Relaxed surfaces of FeCoSi2 (P21)

Miller indices refer to the conventional cell with roughly a = 4.4 Å, b = 4.4 Å, c = 4.4 Å, beta = 90.1°. A slab's termination, or an adsorbate's site, needn't be the most stable one. Unless it was free, the lattice is the bulk crystal's, which may come from another functional.

A (100) slab with O added as an adsorbate (Co8Fe8OSi16, net moment 6.2 μB), relaxed in RPBE with the first 16 atoms held:
33
Lattice="4.476 4.4803 0 -4.476 4.4803 0 0 0 21.8692" pbc="T T F"
Co 1.559 2.744 6.021
Si -3.757 4.991 5.993
Si 0.719 4.991 5.993
Co 1.559 7.224 6.021
Si -0.695 2.666 6.587
Si -0.695 7.146 6.587
Fe -1.552 4.969 6.836
Fe 2.924 4.969 6.836
Si 1.518 1.793 8.143
Fe -3.888 3.977 8.124
Fe 0.588 3.977 8.124
Si 1.518 6.274 8.143
Si -1.566 4.056 8.962
Si 2.91 4.056 8.962
Co -0.624 1.734 9.068
Co -0.624 6.214 9.068
Co 1.615 2.691 10.299
Co 1.602 7.152 10.297
Si -3.796 4.844 10.383
Si 0.677 4.846 10.395
Si -0.732 2.636 11.232
Fe -1.662 4.929 11.246
Si -0.722 7.107 11.212
Fe 2.854 4.931 11.343
Fe -3.833 3.946 12.536
Fe 0.652 3.94 12.51
Si 1.524 1.791 12.733
Si 1.492 6.262 12.696
Co -0.702 6.174 13.348
Si -1.527 3.978 13.395
Co -0.673 1.773 13.526
Si 2.857 3.824 13.528
O 3.155 4.956 14.709

A (100) slab with O added as an adsorbate (Co8Fe8OSi16, net moment 5.7 μB), relaxed in RPBE with the first 16 atoms held:
33
Lattice="4.476 4.4803 0 -4.476 4.4803 0 0 0 21.8692" pbc="T T F"
Co 1.559 2.744 6.021
Si -3.757 4.991 5.993
Si 0.719 4.991 5.993
Co 1.559 7.224 6.021
Si -0.695 2.666 6.587
Si -0.695 7.146 6.587
Fe -1.552 4.969 6.836
Fe 2.924 4.969 6.836
Si 1.518 1.793 8.143
Fe -3.888 3.977 8.124
Fe 0.588 3.977 8.124
Si 1.518 6.274 8.143
Si -1.566 4.056 8.962
Si 2.91 4.056 8.962
Co -0.624 1.734 9.068
Co -0.624 6.214 9.068
Co 1.606 2.692 10.279
Co 1.614 7.174 10.294
Si 0.66 4.84 10.429
Si -3.781 4.868 10.388
Si -0.702 2.629 11.209
Fe 2.822 4.928 11.248
Si -0.756 7.121 11.222
Fe -1.649 4.957 11.341
Fe -3.852 3.944 12.496
Fe 0.691 3.88 12.587
Si 1.57 6.253 12.715
Si 1.568 1.66 13.08
Co -0.698 1.722 13.358
Si 2.925 3.999 13.408
Co -0.554 6.303 13.43
Si -1.486 3.943 13.457
O -1.971 5.311 14.468

A (100) slab with CO added as an adsorbate (CCo8Fe8OSi16, net moment 3.3 μB), relaxed in RPBE with the first 16 atoms held:
34
Lattice="4.476 4.4803 0 -4.476 4.4803 0 0 0 21.8692" pbc="T T F"
Co 1.559 2.744 6.021
Si -3.757 4.991 5.993
Si 0.719 4.991 5.993
Co 1.559 7.224 6.021
Si -0.695 2.666 6.587
Si -0.695 7.146 6.587
Fe -1.552 4.969 6.836
Fe 2.924 4.969 6.836
Si 1.518 1.793 8.143
Fe -3.888 3.977 8.124
Fe 0.588 3.977 8.124
Si 1.518 6.274 8.143
Si -1.566 4.056 8.962
Si 2.91 4.056 8.962
Co -0.624 1.734 9.068
Co -0.624 6.214 9.068
Co 1.62 2.686 10.3
Co 1.612 7.16 10.294
Si -3.805 4.837 10.41
Si 0.679 4.842 10.406
Si -0.722 2.606 11.235
Fe -1.653 4.918 11.234
Si -0.72 7.093 11.229
Fe 2.834 4.936 11.274
Fe -3.786 3.907 12.532
Fe 0.667 3.913 12.512
Si 1.514 1.734 12.783
Si 1.53 6.211 12.816
Si -1.53 3.908 13.366
Si 2.939 3.875 13.377
Co -0.699 6.131 13.368
Co -0.71 1.593 13.516
C -0.621 1.655 15.274
O -0.555 1.693 16.432
